Relaxed structures: ScSi on Si(001), with segregated Te

The contact is strained to fit the semiconductor's face, in one or more orientations, and the learned potential PET-MAD chose the terminations. DFT then relaxed each cell, with the semiconductor's middle held.

A periodic cell with two interfaces (Sc24Si78Te2), relaxed in r2SCAN:
104
Lattice="7.6929 0 0 0 7.6929 0 1.9259 -3.8582 34.0697" pbc="T T T"
Si 3.846 1.923 0.68
Si 7.693 1.923 0.68
Si 3.846 5.77 0.68
Si 7.693 5.77 0.68
Si 1.923 1.923 2.04
Si 5.77 1.923 2.04
Si 1.923 5.77 2.04
Si 5.77 5.77 2.04
Si 1.923 0 3.4
Si 5.77 0 3.4
Si 1.923 3.846 3.4
Si 5.77 3.846 3.4
Si 3.846 0 4.76
Si 7.693 0 4.76
Si 3.846 3.846 4.76
Si 7.693 3.846 4.76
Si 3.845 1.904 6.148
Si 7.692 1.959 6.098
Si 7.691 5.733 6.096
Si 3.845 5.788 6.147
Si 1.896 1.937 7.481
Si 5.794 1.937 7.481
Si 1.896 5.752 7.479
Si 5.793 5.752 7.48
Si 1.172 -0.003 8.606
Si 6.517 -0.002 8.606
Si 1.947 3.846 8.852
Si 5.741 3.845 8.852
Te 3.844 -0.004 10.312
Si 3.843 3.844 10.388
Si 7.691 3.843 10.376
Si 7.692 -0.004 10.671
Sc 1.861 1.918 10.976
Sc 5.827 1.917 10.974
Sc 1.861 5.768 10.977
Sc 5.828 5.768 10.975
Sc 3.845 3.84 13.103
Sc 7.691 3.839 13.133
Sc 3.845 -0.003 13.203
Sc 7.692 -0.002 13.252
Si 1.929 1.924 13.741
Si 5.761 1.924 13.739
Si 1.928 5.759 13.741
Si 5.762 5.759 13.742
Si 3.846 1.928 15.339
Si 3.845 5.754 15.341
Si 7.691 1.928 15.368
Si 7.691 5.754 15.368
Sc 1.926 3.844 15.94
Sc 5.766 3.844 15.938
Sc 1.924 -0.008 15.953
Sc 5.767 -0.008 15.951
Sc 3.844 -1.932 18.114
Sc 7.697 -1.932 18.116
Sc 3.846 1.919 18.101
Sc 7.695 1.919 18.103
Si 1.924 -0.017 18.715
Si 5.771 -0.016 18.687
Si 1.924 3.851 18.714
Si 5.772 3.85 18.687
Si 3.841 -0.013 20.315
Si 7.701 -0.012 20.317
Si 3.841 3.845 20.315
Si 7.701 3.845 20.314
Sc 5.77 1.914 20.807
Sc 5.771 -1.927 20.925
Sc 1.925 1.914 20.854
Sc 1.925 -1.928 20.955
Sc 3.908 -0.005 23.082
Sc 7.635 -0.005 23.084
Sc 3.909 3.837 23.082
Sc 7.634 3.837 23.083
Si 5.771 1.915 23.391
Si 1.926 -1.931 23.673
Si 5.772 -1.93 23.684
Te 1.925 1.917 23.746
Si 3.823 -1.934 25.211
Si 7.721 -1.934 25.211
Si 4.596 1.913 25.459
Si 6.945 1.913 25.459
Si 3.874 -0.028 26.585
Si 7.669 -0.028 26.585
Si 3.875 3.852 26.586
Si 7.67 3.852 26.585
Si 1.925 0.007 27.919
Si 1.926 3.816 27.92
Si 5.771 -0.048 27.97
Si 5.772 3.871 27.971
Si 1.926 -1.935 29.31
Si 5.772 -1.935 29.31
Si 1.926 1.911 29.31
Si 5.772 1.911 29.31
Si 3.849 -1.935 30.67
Si 7.696 -1.935 30.67
Si 3.849 1.911 30.67
Si 7.696 1.911 30.67
Si 3.849 -0.012 32.03
Si 7.696 -0.012 32.03
Si 3.849 3.835 32.03
Si 7.696 3.835 32.03
Si 1.926 -0.012 33.39
Si 5.772 -0.012 33.39
Si 1.926 3.835 33.39
Si 5.772 3.835 33.39

A periodic cell with two interfaces (Sc21Si90Te2), relaxed in r2SCAN:
113
Lattice="7.6929 0 0 0 7.6929 0 1.897 3.5964 37.8162" pbc="T T T"
Si 3.846 1.923 0.68
Si 7.693 1.923 0.68
Si 3.846 5.77 0.68
Si 7.693 5.77 0.68
Si 1.923 1.923 2.04
Si 5.77 1.923 2.04
Si 1.923 5.77 2.04
Si 5.77 5.77 2.04
Si 1.923 3.846 3.4
Si 5.77 3.846 3.4
Si 1.923 7.693 3.4
Si 5.77 7.693 3.4
Si 3.846 3.846 4.76
Si 7.693 3.846 4.76
Si 3.846 7.693 4.76
Si 7.693 7.693 4.76
Si 3.847 1.913 6.143
Si 7.689 1.913 6.143
Si 3.847 5.783 6.101
Si 7.689 5.783 6.101
Si 1.921 5.795 7.438
Si 5.768 5.795 7.449
Si 1.921 1.901 7.517
Si 5.767 1.919 7.529
Si 1.919 3.893 8.777
Si 5.766 3.904 8.814
Si 1.919 7.647 8.893
Si 5.766 7.657 8.893
Si 3.82 3.919 10.131
Si 7.711 3.92 10.132
Si 3.842 7.59 10.289
Si 7.689 7.591 10.29
Si 3.853 1.97 11.435
Si 7.676 1.971 11.436
Si 3.84 5.65 11.785
Si 7.684 5.65 11.786
Si 5.763 2.455 12.741
Si 1.919 2.679 12.65
Sc 1.913 7.813 12.893
Si 5.762 4.843 13.052
Si 1.914 4.942 13.19
Si 4.1 8.929 14.317
Si 7.419 8.929 14.316
Sc 3.937 6.013 14.856
Sc 7.585 6.012 14.856
Sc 1.913 3.09 15.332
Sc 5.759 3.162 15.385
Si 5.76 7.877 15.788
Te 1.914 7.807 15.907
Si 3.823 4.246 17.016
Si 7.696 4.246 17.016
Sc 3.927 9.036 17.545
Sc 7.592 9.036 17.544
Sc 5.759 6.093 17.874
Sc 1.912 5.991 17.994
Si 1.913 3.167 18.288
Si 5.759 3.227 18.298
Si 3.846 7.197 19.583
Si 7.672 7.197 19.582
Sc 3.842 4.285 19.991
Sc 7.676 4.285 19.991
Sc 1.912 9.069 20.383
Sc 5.758 9.077 20.399
Si 1.912 6.148 20.82
Si 5.758 6.15 20.818
Si 3.842 2.487 22.097
Si 7.676 2.487 22.098
Sc 3.821 7.271 22.51
Sc 7.696 7.271 22.51
Sc 5.758 4.342 22.913
Sc 1.911 4.37 22.905
Si 1.912 9.195 23.306
Si 5.758 9.155 23.344
Si 3.827 5.424 24.573
Si 7.688 5.424 24.573
Sc 3.776 2.506 25.098
Sc 7.744 2.502 25.102
Sc 1.911 7.3 25.219
Sc 5.758 7.253 25.314
Si 5.76 4.438 25.746
Si 1.911 4.533 25.87
Si 1.896 8.825 27.409
Te 5.74 9.154 27.355
Si 5.747 5.73 27.638
Si 1.901 6.047 27.701
Si 3.826 5.566 28.95
Si 7.667 5.569 28.95
Si 3.636 9.326 28.976
Si 7.848 9.331 28.974
Si 3.788 3.613 30.277
Si 7.701 3.615 30.278
Si 3.839 7.434 30.371
Si 7.649 7.437 30.369
Si 5.744 3.587 31.64
Si 1.898 3.596 31.686
Si 1.897 7.446 31.703
Si 5.744 7.456 31.726
Si 1.897 5.52 33.056
Si 5.743 5.52 33.056
Si 1.897 9.366 33.056
Si 5.743 9.366 33.056
Si 3.82 5.52 34.416
Si 7.667 5.52 34.416
Si 3.82 9.366 34.416
Si 7.667 9.366 34.416
Si 3.82 3.596 35.776
Si 7.667 3.596 35.776
Si 3.82 7.443 35.776
Si 7.667 7.443 35.776
Si 1.897 3.596 37.136
Si 5.743 3.596 37.136
Si 1.897 7.443 37.136
Si 5.743 7.443 37.136

A periodic cell with two interfaces (Sc24Si98Te2), relaxed in r2SCAN:
124
Lattice="3.8464 7.6929 0 -7.6929 3.8464 0 -1.8677 -3.524 33.3247" pbc="T T T"
Si -3.846 1.923 0.68
Si 0 1.923 0.68
Si -3.846 5.77 0.68
Si 0 5.77 0.68
Si -3.846 9.616 0.68
Si -1.923 1.923 2.04
Si -5.77 5.77 2.04
Si -1.923 5.77 2.04
Si 1.923 5.77 2.04
Si -1.923 9.616 2.04
Si -5.77 3.846 3.4
Si -1.923 3.846 3.4
Si -5.77 7.693 3.4
Si -1.923 7.693 3.4
Si 1.923 7.693 3.4
Si -7.693 3.846 4.76
Si -3.846 3.846 4.76
Si 0 3.846 4.76
Si -3.846 7.693 4.76
Si 0 7.693 4.76
Si -3.811 1.915 6.117
Si 0.005 1.91 6.115
Si -3.86 5.785 6.129
Si -0.022 5.762 6.137
Si -3.922 9.629 6.095
Si -1.97 9.614 7.345
Si -1.88 1.897 7.51
Si -1.955 5.722 7.505
Si -5.782 5.768 7.492
Si 1.881 5.862 7.53
Si -1.702 7.737 8.681
Si -5.712 3.767 8.761
Si 1.724 3.902 8.778
Si -2.006 3.785 8.902
Si -1.905 0.062 9.002
Si -3.946 3.154 10.2
Si -7.505 3.713 10.216
Si -3.901 0.613 10.306
Si -0.131 4.211 10.266
Te -3.838 7.378 10.315
Si 0.338 2.032 11.19
Sc -5.981 1.771 12.078
Sc -2.032 3.123 12.243
Sc 1.773 4.314 12.273
Sc -4.84 5.1 12.269
Sc -0.903 6.382 12.313
Sc -1.121 -0.034 12.499
Si -3.452 0.815 13.448
Si -3.358 7.132 13.447
Si 0.427 2.014 13.536
Si -4.212 2.995 14.005
Si -0.329 4.285 14.029
Si -4.144 9.359 13.981
Sc -6.596 3.783 15.127
Sc -2.734 5.069 15.126
Sc 1.116 6.376 15.121
Sc -1.737 1.976 15.314
Sc -5.488 7.109 15.265
Sc -1.697 8.379 15.268
Si -4.136 2.807 16.426
Si -0.253 4.088 16.435
Si -4.098 9.21 16.438
Si -0.991 -0.105 16.944
Si -4.886 5.03 16.925
Si -1.008 6.315 16.966
Sc -3.373 0.732 18.099
Sc 0.429 2.021 18.09
Sc -3.467 7.12 18.079
Sc -6.236 2.751 18.244
Sc 1.479 5.33 18.246
Sc -2.409 4.048 18.268
Si -0.91 -0.255 19.417
Si -4.842 4.874 19.382
Si -0.931 6.095 19.394
Si -5.549 0.633 19.82
Si -1.645 1.974 19.858
Si -5.568 7.133 19.943
Sc -4.114 2.714 20.928
Sc -7.866 1.526 21.055
Sc -3.216 6.1 21.115
Sc -2.998 -0.354 21.19
Sc -0.353 4.055 21.176
Sc -6.859 4.814 21.231
Si -5.499 0.488 22.173
Te -1.895 1.972 22.918
Si -5.648 6.827 22.895
Si -5.861 2.652 23.079
Si 1.893 5.45 23.128
Si -1.636 5.99 23.156
Si -3.756 6.161 24.339
Si -7.717 2.21 24.449
Si 0.367 2.259 24.532
Si -3.999 2.315 24.553
Si 0.15 6.036 24.593
Si -3.789 0.342 25.848
Si 0.037 0.303 25.816
Si -3.822 4.265 25.805
Si -3.736 8.002 25.815
Si 0.043 4.126 25.919
Si -5.701 0.31 27.214
Si -1.865 0.348 27.2
Si -5.729 4.167 27.192
Si -1.911 4.172 27.209
Si -5.674 8.002 27.2
Si -1.868 -1.601 28.565
Si -5.714 2.246 28.565
Si -1.868 2.246 28.565
Si -5.714 6.092 28.565
Si -1.868 6.092 28.565
Si -3.791 -1.601 29.925
Si -7.637 2.246 29.925
Si -3.791 2.246 29.925
Si 0.055 2.246 29.925
Si -3.791 6.092 29.925
Si -7.637 0.322 31.285
Si -3.791 0.322 31.285
Si 0.055 0.322 31.285
Si -3.791 4.169 31.285
Si 0.055 4.169 31.285
Si -5.714 0.322 32.645
Si -1.868 0.322 32.645
Si -5.714 4.169 32.645
Si -1.868 4.169 32.645
Si 1.979 4.169 32.645

A periodic cell with two interfaces (Sc30Si108Te2), relaxed in r2SCAN:
140
Lattice="3.8464 7.6929 0 -7.6929 3.8464 0 1.5422 -0.7816 37.0376" pbc="T T T"
Si -3.846 1.923 0.68
Si 0 1.923 0.68
Si -3.846 5.77 0.68
Si 0 5.77 0.68
Si -3.846 9.616 0.68
Si -1.923 1.923 2.04
Si -5.77 5.77 2.04
Si -1.923 5.77 2.04
Si 1.923 5.77 2.04
Si -1.923 9.616 2.04
Si -5.77 3.846 3.4
Si -1.923 3.846 3.4
Si 1.923 3.846 3.4
Si -1.923 7.693 3.4
Si 1.923 7.693 3.4
Si 0 0 4.76
Si -3.846 3.846 4.76
Si 0 3.846 4.76
Si -3.846 7.693 4.76
Si 0 7.693 4.76
Si -3.747 1.925 6.094
Si 0.065 1.927 6.137
Si -0.058 5.76 6.132
Si -3.933 9.615 6.092
Si -3.846 5.767 6.151
Si -1.916 9.605 7.245
Si -1.819 1.903 7.53
Si 1.83 5.764 7.514
Si -1.956 5.716 7.559
Si -5.728 5.806 7.563
Si -5.754 3.739 8.68
Si -1.925 7.778 8.681
Si 1.908 7.673 8.909
Si -1.862 3.778 8.987
Si 1.908 3.901 8.987
Si -3.906 3.006 9.945
Si 3.928 7.035 10.017
Si -3.74 8.486 9.974
Si -0.099 8.305 10.052
Si 0.054 4.131 10.509
Sc -2.451 4.179 12.031
Sc -2.004 9.492 11.984
Sc -0.371 1.147 12.132
Sc 0.407 6.488 12.14
Te -5.221 4.625 12.219
Sc -4.938 7.429 12.155
Si -2.991 1.565 12.72
Si 3.035 6.157 12.83
Si -2.263 6.873 12.829
Si 0.096 3.792 12.884
Si -0.74 8.086 14.288
Si -1.517 2.649 14.362
Si 1.573 5 14.413
Si -3.162 11.11 14.389
Si -3.714 5.847 14.464
Sc 1.24 2.24 14.929
Sc -4.225 3.121 14.85
Sc -1.114 5.368 14.967
Sc 1.909 7.681 14.975
Sc -3.433 8.474 14.964
Sc -1.503 2.685 17.12
Sc -6.879 3.451 17.108
Sc 1.563 4.974 17.141
Sc -3.813 5.752 17.144
Sc -0.721 8.088 17.099
Si 1.19 2.294 17.724
Si -4.188 3.064 17.699
Si -1.119 5.376 17.743
Si 1.951 7.686 17.737
Si -3.422 8.457 17.733
Si -0.351 1.141 19.287
Si 2.727 3.449 19.324
Si -2.652 4.214 19.341
Si 0.418 6.537 19.302
Si -1.879 9.605 19.282
Sc -3.025 1.556 19.932
Sc 0.035 3.831 19.918
Sc -5.341 4.602 19.915
Sc 3.105 6.132 19.897
Sc -2.276 6.905 19.898
Sc -0.386 1.139 22.053
Sc 2.784 3.393 22.11
Sc 0.434 6.519 22.074
Sc -1.882 9.626 22.062
Sc -2.68 4.275 22.189
Si -5.459 4.568 22.641
Si 3.124 6.155 22.622
Si -2.166 7.001 22.574
Si -3.036 1.548 22.744
Si 0.03 3.798 22.676
Si 1.646 4.944 24.158
Si 4.587 7.309 24.2
Si -0.714 8.026 24.206
Si -1.441 2.716 24.315
Te -3.673 5.778 24.814
Sc 1.179 2.294 24.9
Sc 1.959 7.642 24.894
Sc -3.388 8.583 24.88
Sc -4.303 2.953 25.049
Sc -0.903 5.33 25.006
Si 1.601 5.293 26.529
Si 1.631 0.492 27.019
Si -2.398 1.758 26.985
Si -2.358 4.153 27.088
Si -2.19 9.637 27.062
Si -0.315 4.925 28.05
Si 3.457 5.048 28.046
Si -0.391 1.127 28.127
Si -4.205 4.885 28.357
Si -0.379 8.924 28.355
Si -0.273 3.049 29.507
Si -0.409 6.863 29.479
Si 3.377 6.91 29.521
Si -4.183 6.953 29.473
Si -4.217 3.058 29.792
Si -2.203 3.067 30.944
Si 1.61 3.069 30.9
Si -2.3 6.909 30.886
Si 1.489 6.902 30.904
Si -2.388 10.757 30.945
Si 1.542 1.142 32.278
Si -2.304 4.988 32.278
Si 1.542 4.988 32.278
Si -2.304 8.834 32.278
Si 1.542 8.834 32.278
Si -0.381 1.142 33.638
Si -4.227 4.988 33.638
Si -0.381 4.988 33.638
Si 3.465 4.988 33.638
Si -0.381 8.834 33.638
Si -4.227 3.065 34.998
Si -0.381 3.065 34.998
Si -4.227 6.911 34.998
Si -0.381 6.911 34.998
Si 3.465 6.911 34.998
Si -6.151 3.065 36.358
Si -2.304 3.065 36.358
Si 1.542 3.065 36.358
Si -2.304 6.911 36.358
Si 1.542 6.911 36.358
